Relaxed structures: R-3 Pd20Te7(10-11) on Fm-3m Au(111)

1 cell of Pd20Te7(10-11) on 8 of Au(111), with [01-1-1] along [2-31]; the film is strained by −1.0% and −2.1% in the plane and +2.2% along its normal. The learned potential PET-MAD placed the film on the substrate, for up to three pairs of terminations. DFT then relaxed up to 6 Å on each side of the interface, with the rest of the substrate held and the rest of the film rigid, and the same atoms of each slab alone.

The interface (40 Au, 40 Pd and 14 Te atoms), relaxed in r2SCAN+rVV10:
94
Lattice="-1.4537 7.5535 0 -7.2684 -2.5178 0 0 0 40.32" pbc="T T F"
Au -7.267 -0.842 7.117
Au -4.359 -0.842 7.117
Au -5.813 1.676 7.117
Au -2.906 1.676 7.117
Au -7.267 4.194 7.117
Au -4.359 4.194 7.117
Au -1.452 4.194 7.117
Au -2.906 6.712 7.117
Au -5.814 -0.004 9.545
Au -2.907 -0.004 9.545
Au -7.268 2.514 9.545
Au -4.361 2.514 9.545
Au -1.454 2.514 9.545
Au -5.814 5.032 9.545
Au -2.907 5.032 9.545
Au -1.453 7.55 9.545
Au -5.815 -1.679 11.916
Au -7.268 0.839 11.916
Au -4.361 0.839 11.916
Au -1.454 0.839 11.916
Au -5.815 3.357 11.916
Au -2.907 3.357 11.916
Au -4.361 5.875 11.916
Au -1.454 5.875 11.916
Au -4.327 -0.898 14.219
Au -7.255 -0.841 14.235
Au -5.805 1.745 14.226
Au -1.442 4.212 14.248
Au -2.959 1.63 14.257
Au -4.297 4.142 14.304
Au -7.262 4.19 14.283
Au -2.89 6.692 14.258
Au -5.678 0.11 16.429
Au -1.567 2.514 16.464
Au -2.942 -0.139 16.609
Au -0.042 0.05 16.61
Au -5.766 4.855 16.589
Au -7.302 2.449 16.693
Au -2.905 5.003 16.734
Au -4.276 2.567 17.427
Pd -7.141 0.226 18.636
Pd -1.958 1.133 18.754
Pd -4.495 0.239 19.066
Pd -4.471 5.211 19.115
Te -7.13 5.456 19.082
Pd -1.923 6.268 19.06
Pd -6.423 2.909 19.252
Te -1.55 3.908 20.156
Pd -3.839 2.661 20.252
Te -2.512 -0.263 20.841
Pd -7.374 -1.613 20.969
Pd -6.255 0.929 21.254
Pd -6.113 5.914 21.739
Pd -8.05 3.301 21.84
Pd -3.453 4.963 22.002
Te -5.459 3.264 22.257
Pd -3.823 1.052 22.672
Pd -1.595 2.916 22.658
Pd -1.245 0.034 23.3
Te -6.508 -0.72 23.436
Pd -6.498 1.744 24.325
Pd -7.148 4.455 24.277
Te -1.936 5.089 24.389
Pd -3.997 3.205 24.497
Pd -4.638 5.918 24.451
Te -3.125 0.851 25.301
Pd -1.193 2.625 25.556
Pd -5.822 -0.947 26.101
Pd -0.742 -0.246 26.05
Te -5.662 4.343 26.508
Pd -5.042 1.728 26.874
Pd -7.71 2.698 26.859
Pd -3.08 4.292 27.003
Pd -3.251 -0.896 27.311
Te -7.222 0.356 27.896
Pd -2.416 1.713 27.906
Pd -7.226 4.912 28.53
Te -2.415 6.439 28.693
Pd -5.003 -0.107 29.217
Pd -6.475 2.368 29.525
Pd -4.573 4.836 29.477
Pd -1.792 4.01 29.784
Pd -0.453 1.412 29.944
Te -3.891 2.296 29.957
Pd -2.617 -0.176 30.66
Pd -8.235 4.074 31.123
Te -6.255 5.855 31.41
Pd -5.439 3.5 31.917
Pd -5.029 0.862 31.957
Pd -3.113 5.043 32.039
Pd -2.436 2.31 32.077
Te -7.647 1.664 32.285
Pd -7.048 -0.933 32.541
Te -1.666 -0.082 33.145

The strained slab of R-3 Pd20Te7(10-11) alone (40 Pd and 14 Te atoms), relaxed in r2SCAN+rVV10:
54
Lattice="-1.4537 7.5535 0 -7.2684 -2.5178 0 0 0 28" pbc="T T F"
Te -7.208 5.438 6.707
Pd -7.117 0.19 6.929
Pd -2.112 1.251 7.028
Pd -2.084 6.325 7.355
Pd -6.644 2.998 7.634
Pd -4.69 5.14 7.637
Pd -4.571 0.06 7.702
Te -1.745 3.881 8.134
Pd -4.018 2.612 8.462
Pd -7.142 -1.696 9.005
Te -2.422 -0.23 9.046
Pd -6.363 0.98 9.554
Pd -8.134 3.235 10.073
Pd -6.079 5.93 10.095
Pd -3.463 4.932 10.223
Te -5.547 3.32 10.434
Pd -1.643 2.886 10.708
Pd -3.849 1.049 10.887
Pd -1.226 0.067 11.418
Te -6.556 -0.687 11.603
Pd -7.151 4.478 12.439
Pd -6.501 1.766 12.486
Te -1.94 5.111 12.55
Pd -4.642 5.94 12.613
Pd -4 3.228 12.659
Te -3.129 0.873 13.463
Pd -1.197 2.647 13.718
Pd -0.746 -0.224 14.212
Pd -5.825 -0.925 14.263
Te -5.666 4.366 14.669
Pd -5.045 1.75 15.035
Pd -7.714 2.72 15.021
Pd -3.083 4.315 15.165
Pd -3.255 -0.874 15.472
Te -7.225 0.378 16.058
Pd -2.419 1.735 16.068
Pd -7.23 4.934 16.692
Te -2.418 6.461 16.855
Pd -5.006 -0.085 17.379
Pd -4.577 4.858 17.638
Pd -6.479 2.391 17.686
Pd -1.796 4.032 17.945
Pd -0.456 1.434 18.105
Te -3.894 2.319 18.119
Pd -2.621 -0.154 18.821
Pd -8.238 4.096 19.285
Te -6.258 5.877 19.571
Pd -5.032 0.884 20.118
Pd -5.443 3.523 20.079
Pd -2.439 2.333 20.239
Pd -3.116 5.065 20.201
Te -7.65 1.687 20.446
Pd -7.052 -0.911 20.703
Te -1.67 -0.059 21.306

The interface (40 Au, 40 Pd and 14 Te atoms), relaxed in r2SCAN+rVV10:
94
Lattice="-1.4537 7.5535 0 -7.2684 -2.5178 0 0 0 40.32" pbc="T T F"
Au -7.267 -0.842 7.069
Au -4.359 -0.842 7.069
Au -5.813 1.676 7.069
Au -2.906 1.676 7.069
Au -7.267 4.194 7.069
Au -4.359 4.194 7.069
Au -1.452 4.194 7.069
Au -2.906 6.712 7.069
Au -5.814 -0.004 9.497
Au -2.907 -0.004 9.497
Au -7.268 2.514 9.497
Au -4.361 2.514 9.497
Au -1.454 2.514 9.497
Au -5.814 5.032 9.497
Au -2.907 5.032 9.497
Au -1.453 7.55 9.497
Au -5.815 -1.679 11.868
Au -7.268 0.839 11.868
Au -4.361 0.839 11.868
Au -1.454 0.839 11.868
Au -5.815 3.357 11.868
Au -2.907 3.357 11.868
Au -4.361 5.875 11.868
Au -1.454 5.875 11.868
Au -7.252 -0.857 14.21
Au -4.356 -0.879 14.199
Au -5.82 1.679 14.185
Au -2.877 1.651 14.159
Au -4.377 4.222 14.208
Au -1.45 4.205 14.203
Au -2.869 6.719 14.231
Au -7.237 4.232 14.264
Au -4.3 2.493 16.422
Au -2.999 -0.125 16.524
Au -5.807 -0.045 16.52
Au -1.454 2.509 16.507
Au -7.297 2.571 16.551
Au -2.946 5.074 16.56
Au -8.698 5.017 16.718
Au -5.843 4.904 17.288
Pd -5.626 2.302 18.722
Pd -2.934 3.426 18.737
Pd -1.878 0.793 18.832
Pd -4.452 -0.325 18.928
Te -7.288 0.253 19.086
Pd -7.87 5.289 19.536
Te -2.598 5.971 19.674
Pd -5.178 4.65 20.021
Te -3.855 1.862 20.661
Pd -7.409 2.707 20.705
Pd -2.992 -0.575 21.358
Pd -5.852 0.168 21.41
Pd -1.255 1.774 21.405
Pd -2.821 4.151 21.572
Te -6.605 5.248 22.124
Pd -1.807 6.793 22.316
Pd -5.219 2.582 22.835
Te -7.74 1.406 22.953
Pd -4.346 5.155 23.551
Pd -4.538 -0.035 23.854
Pd -7.171 -0.954 23.993
Pd -2.567 2.535 23.976
Te -1.954 -0.077 24.34
Pd -6.871 4.517 24.808
Pd -1.793 5.214 24.751
Pd -6.422 1.649 25.297
Te -4.479 3.417 25.549
Pd -3.626 1.061 26.354
Pd -4.429 5.903 26.402
Te -5.682 -0.823 26.466
Pd -1.116 2.523 26.528
Pd -1.928 7.364 26.575
Te -1.057 5.01 27.378
Pd -6.393 4.266 27.633
Pd -5.959 1.426 28.144
Pd -3.756 3.291 28.103
Te -2.15 0.959 28.554
Pd -4.206 -0.685 28.847
Pd -2.919 5.931 28.977
Pd -6.866 -1.64 29.056
Pd -1.256 3.308 29.42
Te -5.07 4.546 30.035
Pd -7.589 3.372 30.111
Pd -3.679 1.743 30.492
Te -6.132 0.45 30.633
Pd -2.719 -0.781 31.42
Pd -2.84 4.311 31.426
Pd -0.977 1.436 31.607
Pd -6.894 5.647 31.623
Pd -5.396 3.269 32.288
Pd -7.569 1.579 32.427
Te -1.591 6.505 32.367
Pd -4.766 0.547 32.791
Te -2.904 2.354 33.18

The strained slab of R-3 Pd20Te7(10-11) alone (40 Pd and 14 Te atoms), relaxed in r2SCAN+rVV10:
54
Lattice="-1.4537 7.5535 0 -7.2684 -2.5178 0 0 0 28" pbc="T T F"
Te -7.056 -0.034 6.767
Pd -5.01 1.813 6.806
Pd -2.564 3.388 7.022
Pd -4.431 -0.924 7.113
Pd -2.08 0.766 7.08
Te -2.755 5.906 7.538
Pd -8.093 5.163 8.013
Pd -7.533 2.264 8.179
Pd -5.338 4.102 8.407
Te -3.721 1.913 8.95
Pd -5.791 0.237 9.324
Pd -2.986 -0.71 9.416
Pd -1.161 1.877 9.506
Pd -2.799 4.323 9.7
Te -6.641 5.356 10.269
Pd -1.813 6.79 10.457
Te -7.699 1.53 10.918
Pd -5.248 2.622 10.976
Pd -4.363 5.201 11.669
Pd -4.538 0.02 11.923
Pd -2.567 2.591 12.045
Pd -7.171 -0.898 12.062
Te -1.955 -0.022 12.408
Pd -1.793 5.27 12.819
Pd -6.871 4.572 12.877
Pd -6.422 1.705 13.366
Te -4.48 3.472 13.618
Pd -3.626 1.116 14.423
Te -5.683 -0.768 14.534
Pd -4.43 5.958 14.47
Pd -0.475 -0.134 14.643
Pd -1.116 2.578 14.597
Te -1.057 5.065 15.447
Pd -6.394 4.321 15.702
Pd -5.96 1.482 16.213
Pd -3.757 3.346 16.172
Te -2.15 1.014 16.623
Pd -4.206 -0.629 16.916
Pd -2.92 5.986 17.046
Pd -6.867 -1.585 17.124
Pd -1.257 3.363 17.489
Te -5.07 4.602 18.104
Pd -7.589 3.428 18.179
Pd -3.68 1.798 18.561
Te -6.132 0.506 18.701
Pd -2.72 -0.726 19.489
Pd -2.841 4.366 19.494
Pd -5.441 -1.851 19.691
Pd -0.977 1.492 19.675
Pd -5.397 3.324 20.356
Te -1.591 6.56 20.436
Pd -7.569 1.634 20.496
Pd -4.766 0.603 20.86
Te -2.905 2.41 21.249

The interface (40 Au, 40 Pd and 14 Te atoms), relaxed in r2SCAN+rVV10:
94
Lattice="-1.4537 7.5535 0 -7.2684 -2.5178 0 0 0 40.32" pbc="T T F"
Au -7.267 -0.842 7.178
Au -4.359 -0.842 7.178
Au -5.813 1.676 7.178
Au -2.906 1.676 7.178
Au -7.267 4.194 7.178
Au -4.359 4.194 7.178
Au -1.452 4.194 7.178
Au -2.906 6.712 7.178
Au -5.814 -0.004 9.605
Au -2.907 -0.004 9.605
Au -7.268 2.514 9.605
Au -4.361 2.514 9.605
Au -1.454 2.514 9.605
Au -5.814 5.032 9.605
Au -2.907 5.032 9.605
Au -1.453 7.55 9.605
Au -5.815 -1.679 11.976
Au -7.268 0.839 11.976
Au -4.361 0.839 11.976
Au -1.454 0.839 11.976
Au -5.815 3.357 11.976
Au -2.907 3.357 11.976
Au -4.361 5.875 11.976
Au -1.454 5.875 11.976
Au -7.298 -0.877 14.309
Au -4.366 -0.851 14.269
Au -5.806 1.728 14.285
Au -2.89 1.671 14.337
Au -7.271 4.17 14.311
Au -4.305 4.208 14.345
Au -2.891 6.649 14.296
Au -1.454 4.167 14.386
Au -5.879 0.092 16.498
Au -2.833 -0.119 16.575
Au -5.863 4.993 16.623
Au -7.32 2.495 16.748
Au -4.33 2.588 16.681
Au -1.536 7.449 16.662
Au -1.445 2.447 16.832
Au -2.885 4.928 17.094
Pd -6.048 -1.431 18.71
Te -4.213 0.476 18.86
Pd -4.713 5.599 19.095
Pd -1.296 3.941 19.256
Pd -3.929 3.01 19.44
Pd -2.149 6.641 19.387
Te -6.725 3.422 19.554
Te -0.827 1.594 20.389
Pd -6.104 0.87 20.681
Pd -3.449 -0.268 21.304
Pd -7.081 5.539 21.312
Te -3.362 5.01 21.353
Pd -8.081 2.41 21.992
Pd -2.706 2.449 22.01
Pd -5.415 3.344 22.021
Pd -0.889 -0.276 22.34
Pd -7.308 -0.187 23.02
Te -4.865 0.946 23.084
Pd -4.753 5.621 23.61
Te -7.287 4.535 23.695
Pd -2.486 0.708 24.294
Pd -4.112 3.066 24.61
Pd -6.745 2.148 24.749
Pd -2.141 5.637 24.732
Te -1.528 3.024 25.095
Pd -7.181 -1.756 25.506
Pd -4.991 0.065 25.564
Pd -5.996 4.751 26.053
Te -4.053 6.518 26.305
Pd -3.2 4.162 27.11
Pd -2.55 1.451 27.157
Te -5.256 2.278 27.221
Pd -7.317 0.394 27.33
Pd -7.958 3.107 27.284
Te -6.458 -1.987 28.157
Pd -4.567 -0.18 28.339
Pd -3.409 6.379 28.861
Pd -5.612 4.558 29.179
Te -1.635 4.083 29.315
Pd -3.73 2.527 29.499
Pd -1.133 1.473 29.657
Pd -6.328 1.71 29.719
Pd -8.217 3.916 30.228
Pd -5.872 -1.012 30.741
Te -3.353 0.152 30.683
Pd -3.141 4.879 31.273
Te -5.342 3.549 31.727
Pd -1.269 -0.146 32.131
Pd -7.826 1.824 32.109
Pd -2.536 2.335 32.134
Pd -5.125 1.067 32.416
Pd -5.2 6.12 32.659
Pd -7.446 4.53 32.789
Te -7.185 -0.59 33.081

The strained slab of R-3 Pd20Te7(10-11) alone (40 Pd and 14 Te atoms), relaxed in r2SCAN+rVV10:
54
Lattice="-1.4537 7.5535 0 -7.2684 -2.5178 0 0 0 28" pbc="T T F"
Te -4.121 -0.16 6.809
Pd -6.007 -1.905 7.139
Te -6.877 3.072 7.575
Pd -4.795 5.029 7.814
Pd -4.19 2.287 7.863
Pd -1.831 3.794 7.911
Pd -2.282 6.46 7.875
Te -0.934 1.451 8.407
Pd -6.179 0.585 8.689
Pd -3.338 -0.152 9.358
Pd -6.89 5.633 9.77
Te -3.254 4.991 9.909
Pd -7.87 2.524 10.14
Pd -5.304 3.334 10.202
Pd -2.616 2.411 10.296
Pd -0.812 -0.121 10.6
Te -4.851 0.916 11.226
Pd -7.274 -0.089 11.271
Pd -4.824 5.693 11.893
Te -7.288 4.493 11.973
Pd -2.518 0.705 12.526
Pd -4.144 3.063 12.842
Pd -6.777 2.145 12.981
Pd -2.174 5.633 12.964
Te -1.561 3.021 13.327
Pd -7.214 -1.759 13.738
Pd -5.023 0.062 13.796
Pd -6.028 4.747 14.285
Te -4.086 6.515 14.537
Pd -3.232 4.159 15.342
Pd -2.582 1.447 15.389
Te -5.289 2.275 15.453
Pd -7.991 3.103 15.516
Pd -7.349 0.391 15.562
Te -6.491 -1.99 16.389
Pd -4.6 -0.183 16.571
Pd -3.441 6.376 17.094
Pd -5.645 4.555 17.411
Te -1.668 4.08 17.548
Pd -3.762 2.524 17.732
Pd -1.166 1.47 17.889
Pd -6.361 1.707 17.951
Pd -8.249 3.912 18.46
Te -3.385 0.149 18.915
Pd -5.904 -1.015 18.973
Pd -3.174 4.876 19.506
Te -5.374 3.546 19.959
Pd -7.858 1.82 20.341
Pd -1.301 -0.15 20.363
Pd -2.568 2.332 20.366
Pd -5.158 1.064 20.648
Pd -5.232 6.117 20.891
Pd -7.479 4.526 21.022
Te -7.218 -0.593 21.313
